Relaxed structures from a DFT study of one Sc atom on free-standing monolayer h-BN with a six-atom hole (one ring)

They can include metastable forms and reference structures, such as a clean host or a free molecule. Learned potentials proposed many of the starting structures, and made any amorphous part.

A slab (33 B, 33 N and 1 Sc atoms, net moment 1 μB), relaxed in r2SCAN+rVV10:
67
Lattice="14.9964 0 0 -7.4982 12.9873 0 0 0 14" pbc="T T F"
Sc 0.226 0.696 0.015
N 3.718 0.736 0.012
N 6.236 0.718 0.016
N 8.747 0.714 0.021
N 11.259 0.715 0.024
B 4.979 1.436 0.013
B 7.49 1.428 0.018
B 9.995 1.429 0.022
B 2.479 1.462 0.012
B 12.439 1.472 0.021
N 0.017 2.797 0.011
N 2.514 2.899 0.01
N 5 2.884 0.014
N 7.499 2.876 0.018
N 10.002 2.876 0.02
N 12.504 2.881 0.017
B -1.204 3.564 0.013
B 1.236 3.578 0.011
B 3.757 3.61 0.013
B 6.248 3.593 0.017
B 8.748 3.59 0.02
B 11.245 3.602 0.018
N -1.241 5.025 0.013
N 1.245 5.036 0.013
N 6.248 5.041 0.02
N 8.751 5.037 0.021
N 11.252 5.041 0.017
N 3.749 5.052 0.016
B 7.498 5.744 0.022
B -2.488 5.76 0.016
B 0.001 5.763 0.014
B 2.492 5.766 0.017
B 4.993 5.758 0.02
B 10.005 5.754 0.02
N -2.502 7.21 0.016
N -0.006 7.21 0.017
N 2.493 7.213 0.021
N 4.986 7.203 0.025
N 7.497 7.196 0.025
N 10.006 7.2 0.021
B -1.253 7.939 0.017
B 1.242 7.938 0.02
B 3.735 7.947 0.025
B 6.227 7.882 0.027
B 8.764 7.883 0.024
B -3.745 7.95 0.019
N -3.765 9.392 0.018
N -1.261 9.381 0.018
N 1.241 9.379 0.023
N 3.746 9.385 0.028
N 6.21 9.36 0.029
N 8.773 9.362 0.026
B 7.49 9.723 0.028
B -2.514 10.115 0.017
B -0.01 10.102 0.02
B 2.494 10.106 0.026
B -4.991 10.197 0.02
B 4.969 10.183 0.03
N -0.011 11.544 0.02
N 2.515 11.544 0.026
N -5.108 11.589 0.017
N -2.54 11.553 0.016
N 5.074 11.57 0.03
B 3.824 12.231 0.027
B -3.848 12.261 0.015
B -1.278 12.26 0.017
B 1.256 12.254 0.023

A slab (33 B, 33 N and 1 Sc atoms, net moment 1 μB), relaxed in r2SCAN+rVV10:
67
Lattice="14.9964 0 0 -7.4982 12.9873 0 0 0 14" pbc="T T F"
N 3.75 0.712 6.993
N 6.246 0.716 6.996
N 8.739 0.716 7.001
N 11.228 0.702 7.006
B 5.003 1.44 6.996
B 7.487 1.439 6.999
B 9.951 1.449 7.004
B 2.562 1.471 6.995
B 12.182 1.632 7.01
N -0.007 2.801 7.007
N 2.496 2.872 6.999
N 4.996 2.881 6.997
N 7.493 2.883 6.999
N 9.991 2.89 7.005
N 12.507 2.922 7.012
B -1.155 3.585 7.009
B 1.191 3.553 7.004
B 3.747 3.609 6.998
B 6.242 3.609 6.998
B 8.732 3.615 7.002
B 11.219 3.647 7.008
N -1.235 5.044 7.007
N 1.25 5.03 7.004
N 3.752 5.049 6.999
N 6.248 5.048 6.997
N 8.748 5.049 6.999
N 11.251 5.061 7.005
B -2.475 5.772 7.005
B 0.015 5.767 7.005
B 2.494 5.766 7
B 4.998 5.78 6.996
B 7.494 5.773 6.996
B 9.997 5.778 7
N -2.49 7.214 7
N 0.012 7.216 7.002
N 2.513 7.218 6.999
N 5.011 7.221 6.994
N 7.504 7.209 6.992
N 10.007 7.207 6.996
B -3.742 7.94 6.996
B -1.236 7.936 7
B 1.264 7.938 6.999
B 8.755 7.922 6.992
B 3.767 7.958 6.996
B 6.261 7.95 6.992
N -3.751 9.384 6.993
N -1.243 9.38 6.997
N 1.265 9.382 6.998
N 3.785 9.404 6.996
N 6.285 9.393 6.989
N 8.76 9.354 6.988
B -5.01 10.121 6.99
B -2.499 10.098 6.995
B 0.012 10.096 6.997
B 2.527 10.1 6.997
B 7.533 10.103 6.988
B 5.053 10.182 6.994
N -2.518 11.543 6.994
N 0.005 11.542 6.997
N 2.527 11.545 6.999
N -5.076 11.568 6.991
N 5.101 11.61 6.998
B -3.801 12.241 6.992
B 1.268 12.248 6.999
B 3.836 12.204 7.001
B -1.258 12.255 6.995
Sc -6.999 12.437 6.994

A slab (33 B and 33 N atoms), relaxed in r2SCAN+rVV10:
66
Lattice="14.9964 0 0 -7.4982 12.9873 0 0 0 14" pbc="T T F"
N 3.773 0.673 7.007
N 6.262 0.694 6.981
N 8.748 0.694 6.962
N 11.238 0.673 6.963
B 5.04 1.42 6.996
B 7.505 1.416 6.97
B 9.97 1.42 6.958
B 2.793 1.585 7.012
B 12.217 1.585 6.964
N 0.007 2.815 6.981
N 2.493 2.889 7.014
N 5.009 2.865 7.001
N 7.505 2.862 6.971
N 10.002 2.865 6.956
N 12.518 2.889 6.961
B -1.146 3.57 6.974
B 1.16 3.57 6.999
B 3.773 3.614 7.012
B 6.261 3.587 6.991
B 8.749 3.587 6.966
B 11.237 3.614 6.961
N -1.238 5.032 6.98
N 1.252 5.032 7.003
N 3.756 5.035 7.018
N 6.255 5.027 7.002
N 8.755 5.027 6.977
N 11.255 5.035 6.971
B 7.505 5.742 6.998
B -2.474 5.753 6.98
B 0.007 5.755 6.993
B 2.488 5.753 7.014
B 5.003 5.751 7.017
B 10.008 5.75 6.981
N -2.489 7.193 6.992
N 0.007 7.197 6.996
N 2.503 7.194 7.017
N 4.998 7.188 7.03
N 7.505 7.188 7.015
N 10.012 7.188 6.999
B -3.729 7.927 7
B -1.238 7.916 6.993
B 1.252 7.916 7.004
B 3.743 7.927 7.026
B 6.238 7.883 7.031
B 8.772 7.884 7.014
N -3.736 9.358 7.01
N -1.238 9.354 6.993
N 1.252 9.354 6.998
N 3.75 9.358 7.024
N 6.226 9.355 7.044
N 8.785 9.354 7.029
B 7.505 9.746 7.038
B -2.487 10.075 7
B 0.007 10.072 6.989
B 2.501 10.075 7.003
B -4.956 10.168 7.022
B 4.97 10.169 7.027
N -5.033 11.545 7.027
N -2.491 11.515 6.998
N 0.007 11.517 6.978
N 2.505 11.515 6.986
N 5.047 11.545 7.011
B -3.802 12.166 7.011
B -1.248 12.224 6.984
B 1.263 12.224 6.974
B 3.817 12.166 6.988
